Relaxed structures: amorphous Si90Zr10 oxynitride with 90% N

A learned potential made each cell by melting and quenching, and DFT then relaxed it at 0 K.

A cell of the glass, with its volume free (N52O6Si38Zr4), relaxed in r2SCAN+rVV10:
100
Lattice="10.4751 0 0 0 10.4751 0 0 0 10.4751" pbc="T T T"
N 1.954 9.054 0.056
Si 4.563 0.286 0.243
Si 0.054 2.628 0.155
N 2.984 0.99 0.262
N 0.666 4.178 0.269
N 1.828 6.466 0.436
Si 7.682 3.693 0.462
N 8.979 2.641 0.741
N 0.37 1.062 0.848
N 4.42 9.141 0.765
N 4.98 6.34 0.892
Si 5.662 7.993 0.899
Si 9.055 0.956 1.222
Si 5.772 2.57 1.294
O 4.321 3.233 1.33
Si 3.346 6.211 1.417
N 5.641 0.877 1.517
Si 1.053 5.331 1.512
Si 2.865 8.865 1.499
Si 1.946 0.931 1.625
N 6.839 3.745 1.973
N 2.595 4.881 2.172
N 6.631 8.631 2.205
N 3.169 7.506 2.511
N 1.987 9.937 2.461
Si 6.562 10.351 2.547
Si 3.293 3.421 2.559
O 7.615 6.219 2.612
N 8.278 0.441 2.682
N 2.318 2.067 2.802
N 0.015 5.924 2.807
Si 6.909 4.862 3.248
Si 7.594 7.703 3.278
N 9.186 8.438 3.549
O 5.379 5.322 3.637
N 10.409 3.311 3.761
Si 0.004 7.302 3.937
Si 9.753 4.786 4.015
Si 9.138 10.171 4.014
N 5.867 0.026 4.071
Si 1.614 9.922 4.125
N 3.952 3.252 4.196
Si 2.961 7.375 4.238
N 0.187 0.421 4.399
Si 2.851 1.924 4.459
N 8.033 4.436 4.481
N 1.415 8.211 4.48
N 3.053 0.208 4.787
Si 4.242 4.85 4.767
Si 0.167 2.204 4.961
N 7.076 7.399 4.985
N 4.336 8.193 4.959
N 2.923 5.9 5.056
Si 4.554 9.912 5.059
N 9.854 6.161 5.217
Si 6.643 0.694 5.426
O 6.81 2.298 5.437
N 8.198 10.439 5.475
N 1.729 2.373 5.661
Si 7.977 3.358 5.843
Si 5.53 7.193 5.786
Si 8.485 7.069 5.896
N 5.128 5.294 6.18
N 9.469 2.515 6.254
N 5.372 0.147 6.442
N 9.569 8.296 6.367
Si 8.882 9.724 6.846
N 7.401 4.099 7.317
Zr 0.314 6.951 7.349
N 4.702 2.724 7.435
N 5.357 7.708 7.376
Zr 2.605 2.723 7.453
Si 5.655 4.179 7.485
O 7.876 6.659 7.527
Zr 3.557 6.194 7.653
Si 4.704 0.965 7.786
Si 9.551 1.781 7.814
N 9.993 0.098 7.96
N 3.008 0.709 7.984
N 2.145 4.654 8.14
N 7.779 9.3 8.111
N 2.034 7.51 8.237
O 7.975 1.697 8.279
N 9.932 5.239 8.296
Si 6.672 8.044 8.306
Si 8.246 5.179 8.357
N 0.315 2.553 8.848
N 5.113 5.181 8.78
Si 0.719 4.354 8.987
N 5.503 0.447 9.24
Zr 1.604 0.113 9.267
Si 9.085 9.471 9.263
N 10.155 8.145 9.357
Si 7.08 1.129 9.538
Si 1.298 7.708 9.839
N 6.51 7.583 9.909
N 7.624 5.125 9.987
Si 5.989 5.889 10.018
N 6.567 2.592 10.258
N 8.309 0.086 10.389

A cell of the glass, with its volume free (N52O6Si38Zr4), relaxed in r2SCAN+rVV10:
100
Lattice="10.427 0 0 0 10.427 0 0 0 10.427" pbc="T T T"
Si 9.609 2.037 0.297
N 4.186 2.288 0.31
Si 9.817 4.812 0.332
N 1.096 4.828 0.434
N 9.383 9.361 0.835
Si 7.152 5.046 1.1
N 6.385 6.491 1.097
Si 7.84 10.195 1.058
N 8.058 1.491 1.196
N 4.127 4.768 1.258
Si 2.429 7.639 1.44
Zr 2.344 3.652 1.496
N 0.267 2.243 1.582
N 8.783 5.006 1.631
N 4.111 10.212 1.654
Si 4.383 1.459 1.815
N 4.098 7.622 1.759
N 1.633 9.156 1.83
Si 4.989 6.129 1.919
Si 5.109 8.93 2.181
Si 10.378 9.113 2.172
N 6.753 9.586 2.195
O 6.716 3.936 2.265
Si 7.257 2.416 2.425
N 2.758 1.602 2.542
Si 2.626 10.306 2.545
O 1.816 6.602 2.586
N 5.616 1.862 2.877
Si 10.091 1.669 3.088
Si 8.936 4.49 3.269
N 9.88 10.354 3.279
N 10.079 7.837 3.378
N 8.66 2.699 3.51
N 2.573 4.04 3.518
O 0.049 4.94 3.453
N 5.283 5.869 3.602
Si 0.627 6.429 3.75
N 5.159 9.019 3.921
Si 6.618 9.863 3.932
Si 2.356 2.476 4.008
O 2.628 9.949 4.273
N 0.798 1.923 4.389
Si 9.497 9.091 4.421
Si 5.3 2.131 4.611
N 8.072 5.068 4.604
Zr 3.727 5.201 4.703
Si 6.409 5.305 4.728
N 7.887 9.244 4.897
N 6.495 0.915 4.98
Si 3.868 8.838 4.951
N 3.572 1.938 5.134
N 5.792 3.655 5.161
N 3.317 7.323 5.158
N 1.034 6.101 5.467
Si 2.758 0.581 5.816
Zr 7.927 3.1 5.815
O 10.35 8.971 5.795
Si 7.646 0.103 6.043
Si 0.078 1.901 5.981
N 8.945 1.193 6.164
N 6.236 6.239 6.188
N 10.145 3.537 6.333
N 3.912 9.88 6.329
Si 2.353 6.756 6.405
N 1.318 0.912 6.749
Si 0.195 5.103 6.722
N 3.361 5.338 6.806
Si 7.69 5.992 7.052
N 9.468 6.495 7.112
Si 0.011 8.069 7.111
N 6.682 9.961 7.327
N 7.739 4.348 7.492
N 1.68 7.905 7.532
Si 4.973 9.639 7.656
Si 2.78 4.208 8.114
Zr 5.196 6.288 8.106
N 1.25 5.112 8.164
O 7.289 2.047 8.419
N 4.315 8.211 8.408
Si 1.316 1.062 8.5
N 7.239 6.83 8.519
N 9.585 8.656 8.458
N 2.462 2.448 8.645
Si 6.712 0.565 8.711
N 5.003 0.553 8.785
Si 8.836 7.129 8.838
Si 2.652 8.542 8.882
Si 7.71 3.543 8.977
N 4.192 4.561 8.967
N 2.461 10.328 9.161
N 10.221 0.928 9.401
Si 3.614 1.283 9.379
Si 9.351 9.86 9.599
Si 1.108 6.044 9.652
N 9.212 3.464 9.844
N 7.622 10.104 9.798
N 9.823 6.309 9.887
N 2.11 7.397 10.142
N 6.581 4.088 10.151
Si 4.86 3.948 10.381

A cell of the glass, with its volume free (N52O6Si38Zr4), relaxed in r2SCAN+rVV10:
100
Lattice="10.4199 0 0 0 10.4199 0 0 0 10.4199" pbc="T T T"
O 1.359 3.562 0.22
Si 0.635 0.465 0.287
N 8.552 4.327 0.419
Zr 9.189 6.458 0.453
N 3.551 9.54 0.543
N 7.787 10.036 0.587
Si 4.395 0.643 0.777
Si 8.144 1.29 0.898
N 9.829 1.474 0.866
N 3.754 2.311 0.868
N 5.704 4.299 0.998
N 4.797 7.24 1.037
Si 2.6 3.422 1.367
Si 7.292 4.133 1.597
N 3.08 5.058 1.652
Si 4.717 5.582 1.66
N 1.507 0.088 1.816
N 9.258 8.188 1.84
Zr 10.209 3.236 1.922
Si 2.57 9.136 1.929
N 0.303 5.491 1.999
O 5.336 0.542 2.147
N 7.396 2.438 2.111
Si 7.863 9.152 2.08
N 1.557 7.779 2.208
N 7.885 5.579 2.497
Si 1.891 6.072 2.462
N 1.68 2.787 2.607
Si 5.06 7.876 2.636
N 6.719 8.181 2.905
Si 0.022 8.121 3.047
N 7.89 0.165 3.055
Si 1.425 1.201 3.138
Si 6.472 1.24 3.101
Si 9.526 5.533 3.228
N 5.246 6.183 3.239
N 3.819 8.958 3.187
Si 6.905 6.544 3.538
N 10.252 1.559 3.821
N 9.493 4.006 3.773
O 2.494 6.055 4.021
N 10.349 9.447 4.118
Si 9.167 0.244 4.168
N 9.949 6.847 4.184
N 2.475 0.739 4.413
N 5.84 1.627 4.646
Si 3.265 9.619 4.684
Si 10.208 2.964 4.817
N 7.443 6.449 5.216
N 2.099 8.473 5.277
Si 2.857 6.905 5.388
N 1.316 3.21 5.57
N 8.39 0.243 5.671
Si 0.612 9.243 5.702
Si 9.257 6.775 5.751
Si 2.036 1.607 5.891
Zr 7.369 2.045 6.012
N 4.437 7.371 6.044
N 4.326 9.937 6.002
Si 4.901 1.097 6.097
N 9.17 2.855 6.1
Si 6.143 7.006 6.287
N 0.979 0.33 6.633
O 4.963 4.251 6.62
Si 1.316 4.624 6.622
N 9.995 5.396 6.632
N 9.711 8.334 6.562
N 3.532 1.995 6.664
N 2.122 6.091 6.659
Si 8.243 9.441 6.82
N 6.915 8.401 6.926
Si 9.171 4.046 7.242
N 6.082 1.295 7.33
Si 4.08 8.776 7.285
Si 3.793 3.433 7.561
Si 5.977 4.605 7.924
N 6.207 6.247 7.878
N 2.134 3.853 8.004
N 7.596 3.955 7.965
N 2.48 9.027 8.058
Si 1.305 10.286 8.303
Zr 1.536 7.148 8.424
N 8.025 10.208 8.38
Si 6.643 7.776 8.542
N 9.98 3.405 8.644
N 5.07 8.564 8.776
Si 6.711 0.889 8.858
N 4.85 3.725 8.918
Si 1.149 2.962 9.11
N 1.489 1.258 9.343
Si 8.463 3.388 9.421
O 0.159 6.377 9.57
N 7.983 7.745 9.619
N 0.091 9.586 9.588
O 2.998 6.978 9.686
Si 8.709 9.343 9.686
N 7.635 2.015 9.808
N 5.368 1.15 9.928
Si 4.1 8.102 10.139
Si 5.086 2.895 10.366

A cell of the glass, with its volume free (N54O5Si38Zr5), relaxed in r2SCAN+rVV10:
102
Lattice="10.4922 0 0 0 10.4922 0 0 0 10.4922" pbc="T T T"
Si 1.354 0.216 0.065
N 7.453 5.787 0.371
N 5.836 9.053 0.359
O 8.331 1.632 0.535
N 1.682 1.855 0.728
Si 3.618 4.797 0.787
Si 5.277 0.07 0.919
Zr 5.058 7.085 0.962
N 1.319 9.156 1.066
Si 10.039 9.398 1.124
N 9.964 5.135 1.23
N 8.607 8.336 1.213
N 2.135 4.271 1.401
N 5.883 1.803 1.509
Si 8.337 5.089 1.811
N 4.949 5.175 1.798
Si 7.584 2.069 1.87
Si 0.864 5.096 2.251
Si 2.031 2.717 2.406
Si 1.9 8.352 2.421
N 8.166 3.513 2.489
N 10.007 10.369 2.505
N 4.538 10.468 2.476
N 3.679 7.901 2.629
N 1.495 6.662 2.748
N 3.816 2.842 2.802
Si 7.879 7.962 2.753
N 7.826 6.269 2.975
O 7.639 0.979 3.14
Si 4.843 1.552 3.103
O 1.797 1.352 3.342
Si 4.768 4.305 3.276
N 0.747 3.725 3.352
N 6.27 8.357 3.404
Si 4.759 9.085 3.438
Si 0.705 0.245 3.701
Si 2.973 6.606 3.716
Si 8.825 10.473 3.692
N 1.67 9.318 3.882
N 3.545 5.102 4.06
N 8.549 8.836 4.112
Zr 9.484 3.065 4.294
N 6.214 4.355 4.345
Si 7.43 5.622 4.555
N 9.843 0.833 4.787
N 5.275 1.801 4.774
N 8.923 4.941 5.006
Si 7.093 8.5 5.024
N 4.347 9.564 5.038
N 3.056 7.304 5.222
Si 2.737 8.976 5.184
Si 6.272 3.083 5.568
N 7.023 6.932 5.734
Zr 2.634 4.631 5.803
N 1.069 5.955 5.941
N 2.433 2.592 5.952
Si 4.038 2.045 6.079
N 6.86 9.769 6.122
Si 10.043 5.336 6.217
N 7.761 2.7 6.335
N 4.89 3.458 6.605
Si 5.192 9.919 6.552
N 10.379 3.521 6.656
Si 2.125 7.15 6.736
N 2.135 8.949 6.716
O 0.798 0.771 6.936
Zr 8.727 0.154 6.995
N 4.24 0.763 7.141
Si 1.178 2.351 7.09
N 9.262 6.479 7.234
Si 7.552 6.695 7.424
Si 8.931 3.1 7.625
N 3.24 5.745 7.583
N 10.069 9.162 7.743
Si 1.163 9.866 7.735
N 6.685 5.393 8.081
Si 10.21 7.532 8.25
N 5.001 9.22 8.189
N 9.308 1.653 8.348
Zr 4.861 4.552 8.282
N 1.391 7.239 8.343
O 1.812 2.494 8.578
Si 3.893 0.04 8.678
N 7.395 7.764 8.879
N 7.541 10.454 8.911
Si 2.305 6.027 9.043
N 8.961 4.21 9.081
N 2.212 10.287 9.093
Si 6.449 9.185 9.155
Si 7.362 4.632 9.487
N 1.251 4.751 9.544
Si 8.777 0.811 9.702
N 6.254 3.409 9.674
N 9.821 6.883 9.783
N 4.602 0.867 10.048
Si 10.148 5.18 9.976
Si 1.974 3.171 10.084
N 3.76 3.509 10.108
N 3.573 6.26 10.29
Si 8.278 7.27 10.314
N 10.141 10.415 10.267
Si 5.138 2.46 10.433

A cell of the glass, with its volume free (N52O6Si38Zr4), relaxed in r2SCAN+rVV10:
100
Lattice="10.5376 0 0 0 10.5376 0 0 0 10.5376" pbc="T T T"
Si 0.471 1.924 0.017
N 6.675 0.245 0.379
Zr 4.955 4.276 0.412
N 2.047 7.634 0.428
N 3.967 9.793 0.416
O 4.497 1.924 0.54
N 8.485 9.216 0.607
Si 8.334 0.406 0.713
N 4.75 7.045 0.699
Si 3.24 0.873 0.854
Si 0.9 6.64 1.132
Si 8.719 7.686 1.227
Si 3.544 8.155 1.169
N 8.738 4.47 1.302
O 3.339 4.394 1.537
Zr 6.101 8.863 1.511
N 0.362 2.347 1.663
N 7.323 7.064 1.876
N 10.144 7.39 2.043
N 8.404 1.388 2.116
Si 9.329 2.869 2.192
N 6.139 4.487 2.171
Si 7.543 5.43 2.255
N 2.87 1.335 2.469
N 1.214 5.693 2.473
N 4.156 8.499 2.7
Si 2.62 4.803 2.947
N 5.808 1.832 3.121
Si 1.397 2.086 3.142
Si 7.222 0.896 3.342
Si 10.352 6.255 3.329
N 6.753 9.787 3.259
Si 5.791 3.557 3.537
O 1.864 3.56 3.647
Si 4.168 1.599 3.706
N 9.588 3.15 3.808
N 8.46 5.645 3.78
Si 4.478 7.326 3.852
N 3.55 5.835 3.963
N 4.279 3.234 4.335
N 6.174 7.29 4.434
N 0.951 1.362 4.703
Si 9.407 4.479 4.75
Si 6.634 8.95 4.789
N 3.646 0.552 4.923
N 7.788 1.297 4.925
N 0.077 5.762 4.927
N 6.369 4.513 4.956
Si 7.166 6.064 5.065
N 3.762 7.858 5.298
Si 3.319 6.274 5.645
N 8.028 9.242 5.626
Zr 9.602 1.811 5.691
Si 3.826 9.498 5.67
Si 2.184 0.87 5.816
Si 5.003 3.833 5.784
N 5.511 9.646 5.955
N 9.043 3.848 6.261
Si 0.459 6.559 6.376
N 10.412 8.138 6.443
Zr 6.693 0.688 6.515
O 2.028 6.578 6.523
N 2.313 9.798 6.468
N 4.061 5.029 6.608
N 8.077 6.486 6.591
Si 8.723 8.272 6.723
N 5.495 2.514 6.774
N 2.636 1.84 7.249
Si 0.878 9.332 7.205
N 0.022 0.308 7.308
Si 8.913 5.114 7.369
N 10.495 5.639 7.737
N 8.234 1.584 7.846
Si 4.289 1.994 7.796
Si 3.849 4.929 8.312
N 8.609 9.241 8.295
Si 9.316 0.339 8.435
O 1.209 8.513 8.623
N 5.005 0.625 8.713
Si 2.197 2.372 8.841
Si 7.765 2.88 8.833
N 3.897 8.095 8.78
N 3.711 3.287 8.931
N 8.509 4.404 8.913
Si 0.904 4.959 8.981
N 2.42 5.751 8.952
N 5.233 5.474 9.143
Si 2.344 7.529 9.214
N 0.794 3.253 9.282
Si 4.716 9.535 9.334
N 6.201 8.473 9.529
Si 5.127 7.088 9.599
Si 7.928 8.469 9.615
N 6.51 2.857 9.874
N 9.568 0.988 10.101
N 8.595 6.935 10.133
N 2.024 1.251 10.196
Si 5.77 1.387 10.175
Si 8.949 5.29 10.33
O 0.194 5.599 10.417

A cell of the glass, with its volume free (N52O6Si38Zr4), relaxed in r2SCAN+rVV10:
100
Lattice="10.3761 0 0 0 10.3761 0 0 0 10.3761" pbc="T T T"
N 2.466 4.07 0.331
N 9.345 8.564 0.342
N 3.758 9.432 0.313
N 6.78 7.268 0.417
Zr 9.362 0.252 0.466
Zr 6.354 5.165 0.64
Si 3.156 7.844 0.623
N 3.183 1.539 0.837
Si 3.892 3.239 0.852
Si 0.028 7.308 0.86
Si 1.124 4.854 1.072
N 1.53 8.092 1.341
N 0.384 1.431 1.502
N 4.449 6.881 1.488
Si 4.079 0.055 1.717
Si 6.007 7.916 1.785
N 7.893 0.729 1.859
Si 1.948 1.22 2.109
N 10.187 4.097 2.084
N 5.494 9.501 2.109
N 4.328 4.045 2.349
N 2.008 5.672 2.295
N 9.603 6.748 2.327
N 7.236 4.91 2.469
Si 3.707 5.658 2.476
Si 6.424 0.406 2.73
N 5.016 1.399 2.737
Si 8.962 5.188 2.665
N 2.564 10.128 2.688
Si 0.155 2.59 2.783
Si 1.295 8.959 2.858
N 9.912 9.489 2.942
N 7.144 7.824 3.121
Si 8.872 7.992 3.23
Si 8.844 0.457 3.288
N 1.722 2.211 3.515
Si 4.756 2.888 3.552
N 9.45 1.929 3.945
Si 1.877 6.296 3.879
N 3.606 6.307 4.028
N 7.392 0.051 4.224
Si 6.96 4.816 4.19
N 1.29 7.897 4.281
N 8.678 5.111 4.387
N 6.14 3.344 4.52
N 1.268 5.138 4.93
N 8.971 7.948 4.949
Si 2.351 1.806 5.114
N 3.762 2.793 5.057
Zr 6.943 8.059 5.177
N 6.016 5.994 5.369
Si 4.352 6.895 5.384
Si 9.962 5.171 5.481
N 4.861 8.539 5.479
Si 9.627 2.25 5.601
Si 0.123 7.962 5.641
Si 7.166 0.579 5.828
N 2.785 0.23 5.868
Si 5.273 2.746 5.924
N 5.524 1.006 6.003
Si 4.396 10.033 6.22
N 9.915 3.734 6.279
N 0.867 1.698 6.353
N 8.295 1.659 6.429
Si 1.714 5.65 6.556
N 0.134 6.493 6.623
N 3.227 6.478 6.661
N 0.143 9.31 6.74
N 7.382 9.614 6.948
Si 1.436 0.095 6.987
Si 6.32 5.355 7.032
O 7.889 5.55 7.199
N 5.726 3.73 7.275
Si 0.457 3.027 7.711
Si 9.026 9.386 7.704
N 1.47 4.487 7.79
O 5.546 6.484 7.971
N 4.722 9.741 7.953
Si 8.328 1.813 8.203
Si 3.912 6.42 8.25
Si 6.329 10.206 8.348
O 8.597 7.906 8.422
N 6.635 1.525 8.636
N 3.732 2.367 8.582
N 9.266 3.148 8.609
Zr 9.355 5.24 8.615
N 2.128 10.26 8.601
N 9.199 0.384 8.715
Si 5.4 2.774 8.764
O 3.761 4.958 8.814
Si 2.563 3.796 8.953
Si 3.485 9.254 9.027
N 1.315 2.432 9.065
N 3.171 7.556 9.252
Si 2.548 1.391 9.36
O 6.967 9.523 9.672
O 7.876 5.027 9.887
Si 7.875 8.17 9.928
N 5.356 3.414 10.348
N 0.291 5.892 10.323
